Relaxed structures from a DFT study of these cases:
- MoCl5 adsorbed on a full inhibitor layer of benzotriazole (bound by benzotriazole + NH2* → C6H4N3* + NH3; 3.4 per nm²) on amorphous Si3N4 with 4.3 NH2 and 4.3 NH per nm²
- the reaction [C6H4N3]* + MoCl5 → Cl* + [C6H4N3]MoCl4 at a full inhibitor layer of benzotriazole (bound by benzotriazole + NH2* → C6H4N3* + NH3; 3.4 per nm²) on amorphous Si3N4 with 4.3 NH2 and 4.3 NH per nm²
- the reaction N-H* + MoCl5 → N-MoCl4* + HCl at a full inhibitor layer of benzotriazole (bound by benzotriazole + NH2* → C6H4N3* + NH3; 3.4 per nm²) on amorphous Si3N4 with 4.3 NH2 and 4.3 NH per nm²
- MoCl5 adsorbed on a full inhibitor layer of benzotriazole (bound by benzotriazole + NH2* → C6H4N3* + NH3; 3.4 per nm²), less one molecule per cell, on amorphous Si3N4 with 4.3 NH2 and 4.3 NH per nm²
- the reaction N-H* + MoCl5 → N-MoCl4* + HCl at a full inhibitor layer of benzotriazole (bound by benzotriazole + NH2* → C6H4N3* + NH3; 3.4 per nm²), less one molecule per cell, on amorphous Si3N4 with 4.3 NH2 and 4.3 NH per nm²
- the reaction [C6H4N3]* + MoCl5 → Cl* + [C6H4N3]MoCl4 at a full inhibitor layer of benzotriazole (bound by benzotriazole + NH2* → C6H4N3* + NH3; 3.4 per nm²), less one molecule per cell, on amorphous Si3N4 with 4.3 NH2 and 4.3 NH per nm²

They can include metastable forms and reference structures, such as a clean host or a free molecule. Learned potentials proposed many of the starting structures, and made any amorphous part.

A slab (C24Cl5H36MoN54Si31, net moment 1.2 μB), relaxed in r2SCAN+rVV10 with the first 39 atoms held:
151
Lattice="10.7284 0 0 0.5929 10.8538 0 0 0 30" pbc="T T F"
H 2.188 4.547 6
H 5.754 2.33 6.18
H 10.494 4.261 6.169
H 3.997 7.335 6.398
H 6.981 8.052 6.417
H 3.483 2.948 6.589
H 6.258 10.457 6.727
H 5.228 4.859 6.786
Si 1.007 4.577 6.898
H 1.956 8.568 7.009
H 10.335 1.802 7.178
N 3.734 6.919 7.282
Si 5.192 1.868 7.478
N 3.711 2.662 7.536
N 8.811 6.255 7.483
H 2.967 10.382 7.474
N 5.474 0.144 7.553
H 8.732 0.884 7.606
H 11.187 8.916 7.608
N 0.959 6.191 7.706
Si 7.428 7.49 7.714
N 8.138 0.096 7.828
Si 4.791 5.75 7.882
Si 2.231 7.385 7.867
N 10.335 8.554 8.019
N 1.193 3.546 8.275
Si 10.277 6.88 8.401
N 3.258 10.443 8.433
Si 10.619 2.415 8.501
N 6.178 6.616 8.522
Si 6.697 0.455 8.707
N 6.376 2.136 8.839
Si 2.889 3.427 8.774
Si 9.291 9.658 8.783
Si 8.696 4.95 8.914
N 7.897 8.588 8.904
N 9.094 3.269 8.985
N 3.942 4.813 9.137
N 2.371 7.853 9.543
Si 2.272 0.802 9.611
N 0.552 1.145 9.553
Si 3.48 9.259 9.632
Si 7.487 3.034 9.841
N 9.799 5.961 9.788
N 7.268 4.743 9.881
N 3.08 2.276 10.011
N 4.979 8.631 10.005
Si 6.633 8.926 10.033
Si 6.418 6.2 10.219
N 7.105 10.535 10.336
N 9.648 10.54 10.295
Si 3.934 5.088 10.833
N 3.442 10.567 10.796
Si 10.531 0.268 10.881
Si 1.966 7.076 11.106
N 7.024 7.599 11.098
N 5.005 6.294 11.232
N 2.301 5.339 11.269
N 7.747 2.474 11.472
Si 10.03 5.756 11.453
Si 8.438 10.332 11.49
Si 3.663 2.462 11.637
Si 4.701 7.946 11.634
N 0.982 9.679 11.568
N 4.642 3.811 11.68
N 10.519 4.123 11.832
N 11.111 7.058 11.751
N 3.036 8.012 12.128
N 4.755 1.268 12.197
N 10.482 1.367 12.246
Si 4.385 10.707 12.249
Si 9.416 2.779 12.327
Si 1.439 4.235 12.307
N 8.974 8.854 12.308
Si 10.651 8.59 12.413
Si 6.463 1.703 12.51
N 8.69 6 12.481
Si 7.968 7.504 12.484
N 2.209 2.711 12.593
N 5.269 9.283 12.593
H 4.834 4.092 12.65
Si 2.139 9.376 12.835
N 7.404 0.355 12.873
Si 1.264 1.382 13.176
H 8.565 5.358 13.262
N 2.941 10.85 13.284
H 5.768 9.256 13.483
N 0.846 8.869 13.842
H 7.979 10.709 13.754
N 9.013 3.253 13.898
N 1.467 5.067 13.924
N 6.213 2.435 14.167
N 7.27 7.574 14.159
N 2.591 5.655 14.313
H 9.679 3.87 14.359
H 8.626 2.577 14.545
N 5.258 3.307 14.473
N 0.38 5.326 14.655
H 0.863 8.358 14.708
N 6.996 8.736 14.771
N 0.755 1.587 14.881
N 7.213 6.489 14.929
N 6.791 1.82 15.204
N 10.403 0.917 15.295
C 2.221 6.374 15.39
C 0.83 6.166 15.608
N 1.632 1.948 15.823
C 5.197 3.272 15.819
H 4.021 7.423 16.02
C 6.717 8.38 16.036
C 6.865 6.968 16.139
C 2.961 7.271 16.182
C 6.174 2.347 16.275
H 3.574 4.596 16.382
C 10.575 0.84 16.622
C 10.867 6.874 16.607
C 4.343 3.923 16.725
H 9.801 6.741 16.757
C 1.072 1.488 16.957
H 6.197 10.235 17.047
C 2.266 7.957 17.15
C 6.328 9.163 17.137
H 9.436 10.596 17.335
C 6.665 6.307 17.365
C 0.874 7.764 17.353
H 6.791 5.236 17.458
C 9.765 0.244 17.605
C 6.352 2.083 17.645
H 2.784 8.675 17.773
Cl 9.428 3.76 17.89
H 7.111 1.393 17.992
C 4.514 3.638 18.058
H 11.114 8.343 18.125
C 1.516 1.539 18.291
C 6.118 8.492 18.318
C 6.29 7.086 18.431
C 5.504 2.733 18.515
H 2.447 2.026 18.551
H 3.871 4.116 18.787
C 10.219 0.307 18.901
C 0.717 0.942 19.236
H 5.813 9.046 19.198
Cl 1.309 5.042 19.445
H 6.126 6.618 19.394
H 5.586 2.543 19.577
H 10.229 10.709 19.696
Mo 9.797 4.65 19.884
Cl 9.493 6.86 20.159
H 1.023 0.954 20.275
Cl 7.591 4.33 20.54
Cl 10.417 3.429 21.669

A slab (C24Cl5H36MoN54Si31, net moment 1 μB), relaxed in r2SCAN+rVV10 with the first 39 atoms held:
151
Lattice="10.7284 0 0 0.5929 10.8538 0 0 0 30" pbc="T T F"
H 2.188 4.547 6
H 5.754 2.33 6.18
H 10.494 4.261 6.169
H 3.997 7.335 6.398
H 6.981 8.052 6.418
H 3.483 2.948 6.589
H 6.258 10.457 6.727
H 5.228 4.859 6.786
Si 1.007 4.577 6.898
H 1.956 8.568 7.009
H 10.335 1.802 7.178
N 3.734 6.919 7.282
Si 5.192 1.868 7.478
N 3.711 2.662 7.536
N 8.811 6.255 7.483
H 2.967 10.382 7.474
N 5.474 0.144 7.553
H 8.732 0.884 7.606
H 11.187 8.916 7.608
N 0.959 6.191 7.706
Si 7.428 7.49 7.714
N 8.138 0.096 7.828
Si 4.791 5.75 7.882
Si 2.231 7.385 7.867
N 10.335 8.554 8.019
N 1.193 3.546 8.275
Si 10.277 6.88 8.401
N 3.258 10.443 8.433
Si 10.619 2.415 8.501
N 6.178 6.616 8.522
Si 6.697 0.455 8.707
N 6.376 2.136 8.839
Si 2.889 3.427 8.774
Si 9.291 9.658 8.783
Si 8.696 4.95 8.914
N 7.897 8.588 8.904
N 9.094 3.269 8.985
N 3.942 4.813 9.137
N 2.371 7.853 9.543
Si 2.272 0.803 9.611
N 0.552 1.145 9.556
Si 3.476 9.258 9.633
Si 7.487 3.033 9.845
N 9.798 5.96 9.784
N 7.267 4.743 9.881
N 3.081 2.276 10.011
N 4.978 8.636 10.007
Si 6.633 8.928 10.031
Si 6.418 6.2 10.219
N 7.107 10.535 10.336
N 9.65 10.54 10.296
Si 3.934 5.089 10.831
N 3.438 10.567 10.798
Si 10.533 0.266 10.885
Si 1.965 7.076 11.105
N 7.021 7.602 11.095
N 5.004 6.296 11.229
N 2.301 5.341 11.26
Si 10.028 5.754 11.449
N 7.745 2.473 11.48
Si 8.439 10.332 11.491
Si 3.662 2.465 11.638
Si 4.702 7.947 11.636
N 0.98 9.678 11.577
N 4.643 3.814 11.681
N 11.107 7.057 11.739
N 10.516 4.12 11.828
N 3.036 8.013 12.127
N 4.751 1.267 12.195
N 10.483 1.362 12.252
Si 9.419 2.777 12.334
Si 1.435 4.244 12.302
N 8.974 8.854 12.309
Si 4.38 10.708 12.252
Si 10.651 8.582 12.415
Si 6.458 1.701 12.518
N 8.684 5.999 12.471
Si 7.967 7.506 12.479
N 2.206 2.719 12.589
N 5.267 9.285 12.597
H 4.82 4.096 12.652
Si 2.135 9.371 12.844
N 7.402 0.352 12.879
Si 1.268 1.391 13.18
H 8.568 5.365 13.258
N 2.934 10.852 13.291
H 5.755 9.251 13.492
N 0.85 8.838 13.843
H 7.959 10.691 13.751
N 9.04 3.24 13.911
N 1.449 5.108 13.894
N 7.256 7.566 14.142
N 6.192 2.424 14.178
N 2.587 5.645 14.313
H 9.684 3.882 14.368
N 5.165 3.209 14.488
H 8.588 2.611 14.563
N 0.37 5.351 14.635
H 0.871 8.324 14.707
N 7.008 8.717 14.788
N 0.774 1.691 14.876
N 7.157 6.459 14.875
N 6.838 1.875 15.213
N 10.654 0.821 15.426
C 2.233 6.312 15.428
C 0.839 6.118 15.639
N 1.286 2.622 15.679
C 5.127 3.185 15.835
C 6.703 8.327 16.038
C 6.808 6.908 16.094
H 4.055 7.282 16.114
C 6.192 2.359 16.288
C 2.993 7.137 16.275
H 3.399 4.362 16.401
C 10.6 1.209 16.709
C 4.232 3.771 16.747
C 10.9 6.744 16.707
C 0.713 2.347 16.869
H 9.837 6.6 16.871
H 6.243 10.159 17.118
C 6.326 9.08 17.164
H 6.657 5.129 17.333
C 6.562 6.207 17.286
C 2.32 7.754 17.302
C 0.93 7.561 17.513
C 6.424 2.144 17.659
H 9.869 10.632 17.669
C 9.903 0.653 17.798
H 7.257 1.54 17.997
H 2.86 8.411 17.973
C 0.846 2.977 18.117
C 4.46 3.534 18.081
H 1.456 3.862 18.244
H 0.461 8.07 18.345
C 6.068 8.371 18.313
C 6.184 6.955 18.372
C 5.547 2.741 18.533
H 3.798 3.969 18.821
C 10.073 1.263 19.018
C 0.164 2.412 19.174
H 5.775 8.898 19.213
H 5.969 6.462 19.312
H 5.679 2.603 19.6
H 9.569 0.865 19.891
Cl 8.369 4.463 19.904
H 0.261 2.855 20.157
Cl 9.185 8.203 20.309
Cl 0.559 5.771 20.471
Mo 9.103 6.128 21.182
Cl 6.958 6.589 21.955
Cl 9.763 5.814 23.297

A slab (C24Cl5H36MoN54Si31, net moment 1 μB), relaxed in r2SCAN+rVV10 with the first 39 atoms held:
151
Lattice="10.7284 0 0 0.5929 10.8538 0 0 0 30" pbc="T T F"
H 2.188 4.547 6
H 5.754 2.33 6.18
H 10.494 4.261 6.169
H 3.997 7.335 6.398
H 6.981 8.052 6.417
H 3.483 2.948 6.589
H 6.258 10.457 6.727
H 5.228 4.859 6.786
Si 1.007 4.577 6.898
H 1.956 8.568 7.009
H 10.335 1.802 7.178
N 3.734 6.919 7.282
Si 5.192 1.868 7.478
N 3.711 2.662 7.536
N 8.811 6.255 7.483
H 2.967 10.382 7.474
N 5.474 0.144 7.553
H 8.732 0.884 7.606
H 11.187 8.916 7.608
N 0.959 6.191 7.706
Si 7.428 7.49 7.714
N 8.138 0.096 7.828
Si 4.791 5.75 7.882
Si 2.231 7.385 7.867
N 10.335 8.554 8.019
N 1.193 3.546 8.275
Si 10.277 6.88 8.401
N 3.258 10.443 8.433
Si 10.619 2.415 8.501
N 6.178 6.616 8.522
Si 6.697 0.455 8.707
N 6.376 2.136 8.839
Si 2.889 3.427 8.774
Si 9.291 9.658 8.783
Si 8.696 4.95 8.914
N 7.897 8.588 8.904
N 9.094 3.269 8.985
N 3.942 4.813 9.137
N 2.371 7.853 9.543
Si 2.272 0.802 9.611
N 0.552 1.145 9.553
Si 3.48 9.259 9.633
Si 7.487 3.034 9.841
N 9.799 5.961 9.788
N 7.268 4.744 9.882
N 3.08 2.276 10.011
N 4.979 8.631 10.005
Si 6.632 8.926 10.032
Si 6.417 6.2 10.218
N 7.106 10.535 10.336
N 9.649 10.54 10.294
Si 3.934 5.088 10.833
N 3.442 10.568 10.796
Si 10.531 0.268 10.88
Si 1.966 7.076 11.106
N 7.023 7.599 11.098
N 5.005 6.294 11.232
N 2.301 5.339 11.268
N 7.746 2.475 11.472
Si 10.03 5.756 11.453
Si 8.439 10.332 11.489
Si 3.663 2.462 11.637
Si 4.702 7.946 11.634
N 0.982 9.679 11.567
N 4.642 3.811 11.68
N 10.519 4.122 11.833
N 11.111 7.058 11.752
N 3.036 8.013 12.128
N 4.755 1.268 12.198
N 10.482 1.367 12.246
Si 4.385 10.707 12.248
Si 9.416 2.778 12.327
Si 1.439 4.234 12.306
N 8.974 8.854 12.308
Si 10.651 8.59 12.413
Si 6.463 1.702 12.509
N 8.689 6 12.481
Si 7.968 7.505 12.483
N 2.209 2.71 12.594
H 4.835 4.092 12.65
N 5.269 9.284 12.593
Si 2.139 9.376 12.835
N 7.405 0.355 12.873
Si 1.264 1.38 13.175
H 8.565 5.36 13.263
N 2.941 10.85 13.284
H 5.772 9.258 13.481
N 0.846 8.869 13.842
H 7.979 10.709 13.754
N 9.013 3.252 13.9
N 1.47 5.068 13.923
N 6.214 2.436 14.167
N 7.271 7.578 14.16
N 2.594 5.664 14.302
H 9.681 3.866 14.361
H 8.629 2.574 14.546
N 5.265 3.315 14.471
N 0.389 5.318 14.664
H 0.863 8.359 14.709
N 6.996 8.741 14.768
N 0.752 1.581 14.881
N 7.219 6.496 14.934
N 6.786 1.816 15.205
N 10.399 0.909 15.288
C 2.229 6.38 15.383
C 0.842 6.159 15.614
N 1.625 1.939 15.828
C 5.2 3.279 15.817
H 4.025 7.448 15.989
C 6.722 8.39 16.035
C 6.873 6.979 16.143
C 2.968 7.284 16.166
C 6.169 2.347 16.275
H 3.585 4.614 16.377
C 10.566 0.827 16.616
C 10.884 6.858 16.623
C 4.348 3.934 16.721
H 9.821 6.715 16.785
C 1.061 1.474 16.958
H 6.204 10.249 17.04
C 2.277 7.963 17.142
C 6.337 9.177 17.135
H 9.422 10.582 17.318
C 6.674 6.322 17.371
C 0.891 7.755 17.363
H 6.801 5.251 17.467
C 9.75 0.229 17.594
C 6.341 2.079 17.644
H 2.796 8.691 17.756
Cl 9.39 3.749 17.88
H 7.093 1.382 17.993
C 4.512 3.645 18.055
H 11.133 8.329 18.14
C 1.498 1.525 18.294
C 6.13 8.511 18.318
C 6.303 7.105 18.436
C 5.494 2.733 18.513
H 2.427 2.011 18.56
H 3.869 4.126 18.782
C 10.197 0.292 18.892
C 0.692 0.928 19.235
H 5.828 9.069 19.197
H 6.14 6.64 19.4
Cl 1.291 4.967 19.457
H 5.569 2.538 19.575
H 10.203 10.692 19.684
Mo 9.772 4.612 19.883
Cl 9.507 6.826 20.162
H 0.993 0.94 20.275
Cl 7.561 4.33 20.535
Cl 10.364 3.382 21.671

A slab (C24H36N54Si31), relaxed in r2SCAN+rVV10 with the first 39 atoms held:
145
Lattice="10.7284 0 0 0.5929 10.8538 0 0 0 27.5" pbc="T T F"
H 2.188 4.547 6
H 5.754 2.33 6.18
H 10.494 4.261 6.169
H 3.997 7.335 6.398
H 6.981 8.052 6.417
H 3.483 2.948 6.589
H 6.258 10.457 6.727
H 5.228 4.859 6.786
Si 1.007 4.577 6.898
H 1.956 8.568 7.009
H 10.335 1.802 7.178
N 3.734 6.919 7.282
Si 5.192 1.868 7.478
N 3.711 2.662 7.536
N 8.811 6.255 7.483
H 2.967 10.382 7.474
N 5.474 0.144 7.553
H 8.732 0.884 7.605
H 11.187 8.916 7.608
N 0.959 6.191 7.706
Si 7.428 7.49 7.714
N 8.138 0.096 7.828
Si 4.791 5.75 7.882
Si 2.231 7.385 7.867
N 10.335 8.554 8.019
N 1.193 3.546 8.275
Si 10.277 6.88 8.401
N 3.258 10.443 8.433
Si 10.619 2.415 8.501
N 6.178 6.616 8.522
Si 6.697 0.455 8.707
N 6.376 2.136 8.839
Si 2.889 3.427 8.774
Si 9.291 9.658 8.783
Si 8.696 4.95 8.914
N 7.897 8.588 8.904
N 9.094 3.269 8.985
N 3.942 4.813 9.137
N 2.371 7.853 9.543
Si 2.269 0.802 9.612
N 0.548 1.144 9.558
Si 3.479 9.261 9.635
Si 7.488 3.033 9.844
N 9.8 5.958 9.785
N 7.27 4.742 9.885
N 3.078 2.277 10.012
N 4.976 8.636 10.011
Si 6.629 8.927 10.029
Si 6.418 6.2 10.215
N 7.107 10.534 10.337
N 9.651 10.533 10.299
Si 3.937 5.09 10.83
N 3.429 10.569 10.801
Si 10.533 0.263 10.888
Si 1.965 7.077 11.103
N 7.026 7.6 11.091
N 5.007 6.295 11.234
N 2.304 5.342 11.265
Si 10.026 5.752 11.448
N 7.748 2.469 11.477
Si 8.438 10.325 11.491
Si 3.661 2.465 11.637
Si 4.699 7.947 11.632
N 0.976 9.676 11.586
N 4.645 3.812 11.677
N 11.106 7.054 11.741
N 10.516 4.118 11.832
N 3.035 8.01 12.13
N 4.75 1.266 12.194
Si 4.378 10.706 12.248
N 10.488 1.359 12.258
Si 9.42 2.772 12.334
Si 1.435 4.246 12.302
N 8.972 8.85 12.321
Si 10.65 8.577 12.42
Si 6.459 1.695 12.509
N 8.684 5.996 12.472
Si 7.963 7.501 12.476
N 2.209 2.724 12.596
H 4.83 4.095 12.646
N 5.267 9.283 12.597
Si 2.136 9.37 12.845
N 7.402 0.349 12.876
Si 1.275 1.388 13.184
H 8.565 5.359 13.256
N 2.937 10.849 13.299
H 5.729 9.244 13.505
N 0.854 8.83 13.85
H 7.958 10.693 13.751
N 9.033 3.229 13.912
N 1.433 5.128 13.895
N 7.244 7.545 14.148
N 6.198 2.415 14.175
N 2.563 5.649 14.348
H 9.675 3.871 14.371
N 5.183 3.215 14.482
H 8.597 2.586 14.562
N 0.342 5.352 14.622
H 0.89 8.288 14.697
N 6.988 8.687 14.801
N 0.799 1.708 14.884
N 7.171 6.433 14.876
N 6.821 1.843 15.211
N 10.692 0.859 15.474
C 2.191 6.282 15.479
N 1.277 2.702 15.633
C 0.793 6.085 15.658
C 5.127 3.175 15.828
C 6.835 6.871 16.103
C 6.709 8.288 16.054
H 4.003 7.213 16.242
C 6.17 2.326 16.283
H 3.407 4.364 16.379
C 2.938 7.063 16.377
C 10.605 1.331 16.73
C 4.228 3.763 16.733
C 10.837 6.661 16.742
C 0.687 2.497 16.826
H 9.771 6.514 16.878
H 6.241 10.11 17.147
C 6.348 9.032 17.19
H 6.73 5.085 17.339
C 6.629 6.162 17.299
C 2.251 7.628 17.426
C 0.856 7.429 17.605
C 6.378 2.09 17.654
C 9.887 0.847 17.836
H 9.877 10.804 17.756
H 7.196 1.469 17.995
C 0.76 3.232 18.022
C 4.431 3.505 18.066
H 1.343 4.143 18.088
H 2.783 8.252 18.134
C 6.138 8.318 18.346
C 6.281 6.905 18.401
H 11.099 7.91 18.447
C 5.5 2.691 18.524
H 3.758 3.935 18.799
C 9.988 1.567 19.002
C 10.77 2.751 19.09
H 6.102 6.402 19.344
H 5.855 8.844 19.25
H 5.617 2.537 19.591
H 9.452 1.236 19.884
H 10.793 3.286 20.033

A slab (C24H36N54Si31), relaxed in r2SCAN+rVV10 with the first 39 atoms held:
145
Lattice="10.7284 0 0 0.5929 10.8538 0 0 0 27.5" pbc="T T F"
H 2.188 4.547 6
H 5.754 2.33 6.18
H 10.494 4.261 6.169
H 3.997 7.335 6.398
H 6.981 8.052 6.417
H 3.483 2.948 6.589
H 6.258 10.457 6.727
H 5.228 4.859 6.786
Si 1.007 4.577 6.898
H 1.956 8.568 7.009
H 10.335 1.802 7.178
N 3.734 6.919 7.282
Si 5.192 1.868 7.478
N 3.711 2.662 7.536
N 8.811 6.255 7.483
H 2.967 10.382 7.474
N 5.474 0.144 7.553
H 8.732 0.884 7.605
H 11.187 8.916 7.608
N 0.959 6.191 7.706
Si 7.428 7.49 7.714
N 8.138 0.096 7.828
Si 4.791 5.75 7.882
Si 2.231 7.385 7.867
N 10.335 8.554 8.019
N 1.193 3.546 8.275
Si 10.277 6.88 8.401
N 3.258 10.443 8.433
Si 10.619 2.415 8.501
N 6.178 6.616 8.522
Si 6.697 0.455 8.707
N 6.376 2.136 8.839
Si 2.889 3.427 8.774
Si 9.291 9.658 8.783
Si 8.696 4.95 8.914
N 7.897 8.588 8.904
N 9.094 3.269 8.985
N 3.942 4.813 9.137
N 2.371 7.853 9.543
Si 2.269 0.801 9.612
N 0.548 1.146 9.559
Si 3.48 9.261 9.634
Si 7.49 3.034 9.838
N 9.801 5.958 9.788
N 7.27 4.742 9.885
N 3.079 2.274 10.008
N 4.977 8.632 10.007
Si 6.63 8.925 10.032
Si 6.417 6.199 10.216
N 7.106 10.534 10.337
N 9.65 10.537 10.298
Si 3.938 5.088 10.831
N 3.432 10.569 10.799
Si 10.533 0.265 10.887
Si 1.965 7.075 11.105
N 7.028 7.597 11.097
N 5.006 6.295 11.235
N 2.304 5.339 11.268
N 7.755 2.466 11.465
Si 10.027 5.75 11.453
Si 8.439 10.325 11.49
Si 3.667 2.464 11.63
Si 4.695 7.947 11.63
N 0.978 9.675 11.575
N 4.653 3.806 11.661
N 10.516 4.117 11.845
N 11.108 7.052 11.751
N 3.032 8.012 12.129
N 4.751 1.267 12.203
Si 4.381 10.704 12.248
N 10.489 1.358 12.262
Si 9.418 2.768 12.335
Si 1.441 4.241 12.307
N 8.973 8.85 12.315
Si 10.65 8.582 12.415
Si 6.466 1.696 12.489
N 8.685 5.994 12.481
Si 7.966 7.5 12.484
N 2.216 2.718 12.589
H 4.916 4.093 12.616
N 5.267 9.282 12.589
Si 2.136 9.373 12.839
N 7.404 0.351 12.873
Si 1.279 1.385 13.183
H 8.587 5.376 13.284
N 2.94 10.847 13.297
H 5.741 9.241 13.495
N 0.843 8.856 13.848
H 7.941 10.703 13.751
N 9.006 3.215 13.914
N 1.451 5.111 13.907
N 6.245 2.475 14.121
N 7.3 7.565 14.186
N 2.546 5.745 14.3
N 5.574 3.589 14.368
H 9.663 3.837 14.382
H 8.628 2.53 14.554
N 0.375 5.253 14.678
H 0.876 8.319 14.698
N 6.897 8.704 14.763
N 0.82 1.73 14.881
N 7.482 6.537 15.015
N 6.555 1.725 15.183
C 2.162 6.376 15.427
N 10.557 1.058 15.464
N 1.483 2.605 15.639
C 5.423 3.587 15.708
C 0.801 6.052 15.675
H 3.876 7.579 16.031
C 6.78 8.393 16.064
C 6.046 2.42 16.219
H 4.312 5.379 16.161
C 7.161 7.034 16.224
C 2.852 7.29 16.244
C 4.776 4.492 16.557
C 10.55 1.546 16.717
C 0.854 2.519 16.826
C 10.841 6.596 16.774
H 9.807 6.342 16.968
H 6.052 10.204 17.015
C 6.367 9.178 17.155
C 2.157 7.828 17.303
C 7.181 6.432 17.495
C 6.046 2.141 17.598
H 7.471 5.396 17.622
C 0.807 7.477 17.569
H 8.93 0.502 17.714
C 9.709 1.249 17.804
C 4.761 4.195 17.897
H 2.643 8.554 17.944
H 6.538 1.262 17.993
C 1.056 3.234 18.02
H 1.832 3.985 18.093
C 5.392 3.035 18.413
H 11.037 7.936 18.414
C 6.382 8.567 18.385
H 4.272 4.876 18.584
C 6.794 7.217 18.554
C 9.923 1.957 18.962
C 0.216 2.94 19.067
H 6.068 9.124 19.26
H 5.358 2.856 19.481
H 6.786 6.795 19.551
H 9.296 1.771 19.826
H 0.327 3.471 20.004

A slab (C24Cl5H36MoN54Si31, net moment 1 μB), relaxed in r2SCAN+rVV10 with the first 39 atoms held:
151
Lattice="10.7284 0 0 0.5929 10.8538 0 0 0 30" pbc="T T F"
H 2.188 4.547 6
H 5.754 2.33 6.18
H 10.494 4.261 6.169
H 3.997 7.335 6.398
H 6.981 8.052 6.417
H 3.483 2.948 6.589
H 6.258 10.457 6.727
H 5.228 4.859 6.786
Si 1.007 4.577 6.898
H 1.956 8.568 7.009
H 10.335 1.802 7.178
N 3.734 6.919 7.282
Si 5.192 1.868 7.478
N 3.711 2.662 7.536
N 8.811 6.255 7.483
H 2.967 10.382 7.474
N 5.474 0.144 7.553
H 8.732 0.884 7.606
H 11.187 8.916 7.608
N 0.959 6.191 7.706
Si 7.428 7.49 7.714
N 8.138 0.096 7.828
Si 4.791 5.75 7.882
Si 2.231 7.385 7.867
N 10.335 8.554 8.019
N 1.193 3.546 8.275
Si 10.277 6.88 8.401
N 3.258 10.443 8.433
Si 10.619 2.415 8.501
N 6.178 6.616 8.522
Si 6.697 0.455 8.707
N 6.376 2.136 8.839
Si 2.889 3.427 8.774
Si 9.291 9.658 8.783
Si 8.696 4.95 8.914
N 7.897 8.588 8.904
N 9.094 3.269 8.985
N 3.942 4.813 9.137
N 2.371 7.853 9.543
Si 2.246 0.801 9.615
N 0.528 1.143 9.608
Si 3.467 9.274 9.641
Si 7.48 3.033 9.849
N 9.823 5.96 9.791
N 7.269 4.739 9.881
N 3.068 2.279 9.993
N 4.965 8.654 10.011
Si 6.625 8.925 10.024
Si 6.426 6.205 10.206
N 9.722 10.432 10.343
N 7.152 10.522 10.326
Si 3.942 5.118 10.82
N 3.38 10.569 10.802
Si 10.573 0.221 10.997
N 7.053 7.591 11.042
Si 1.944 7.121 11.12
N 5.011 6.317 11.224
N 2.319 5.379 11.299
N 7.721 2.453 11.489
Si 10.021 5.76 11.463
Si 8.465 10.243 11.492
Si 3.694 2.469 11.585
Si 4.676 7.965 11.632
N 4.659 3.832 11.654
N 10.539 4.123 11.841
N 11.109 7.053 11.837
N 0.992 9.681 11.864
N 4.767 1.246 12.034
N 3.014 7.988 12.155
Si 4.359 10.717 12.237
N 10.493 1.39 12.337
Si 9.392 2.784 12.342
Si 1.459 4.232 12.253
N 8.643 5.951 12.431
N 8.941 8.788 12.405
Si 6.437 1.601 12.478
N 2.248 2.735 12.548
Si 7.898 7.447 12.477
N 5.315 9.311 12.538
H 4.999 4.142 12.561
Si 10.632 8.557 12.551
N 7.428 0.296 12.849
H 8.49 5.215 13.13
Si 1.322 1.415 13.201
Si 2.246 9.28 13.206
N 2.361 0.039 13.302
H 5.495 9.21 13.534
H 7.879 10.587 13.678
N 8.887 3.397 13.819
N 1.496 4.971 13.992
N 6.895 7.362 13.98
H 3.065 6.336 14.099
N 0.736 8.842 14.113
N 5.982 1.982 14.26
H 8.113 3.061 14.392
H 9.651 3.698 14.415
N 6.431 6.166 14.373
N 2.462 5.686 14.613
N 5.181 0.994 14.683
N 0.633 4.522 14.845
N 1.1 1.822 14.946
N 6.993 8.294 14.93
Cl 3.625 8.496 14.871
N 6.628 2.628 15.226
Cl 9.67 6.938 15.232
N 2.208 2.121 15.632
N 10.721 1.653 15.657
C 6.229 6.329 15.693
Cl 9.12 10.512 15.779
C 2.163 5.734 15.939
Mo 10.632 8.915 15.883
C 5.304 1.011 16.02
C 6.595 7.657 16.045
C 0.987 4.969 16.066
C 6.218 2.038 16.366
H 5.478 4.421 16.392
C 5.798 5.414 16.668
H 4.594 10.281 16.717
C 0.397 1.837 16.925
C 1.787 2.141 16.908
Cl 1.721 9.731 16.938
C 4.707 0.2 16.997
C 2.733 6.371 17.046
H 3.612 6.986 16.966
H 10.092 4.323 17.339
C 0.305 4.849 17.282
C 6.597 8.077 17.386
C 6.571 2.279 17.705
H 6.931 9.067 17.657
H 7.264 3.068 17.971
C 5.817 5.839 17.973
H 9.364 1.466 18.147
C 10.414 1.735 18.134
C 2.485 2.412 18.097
H 3.532 2.686 18.083
Cl 9.975 8.196 18.054
C 2.08 6.192 18.245
C 5.077 0.436 18.298
C 6.219 7.152 18.329
C 0.88 5.455 18.366
C 5.999 1.457 18.648
H 5.506 5.157 18.756
H 2.481 6.678 19.126
H 5.241 10.685 19.089
C 0.395 1.965 19.287
C 1.774 2.311 19.267
H 0.392 5.404 19.33
H 6.247 7.424 19.377
H 6.253 1.59 19.694
H 10.625 1.881 20.246
H 2.272 2.501 20.211
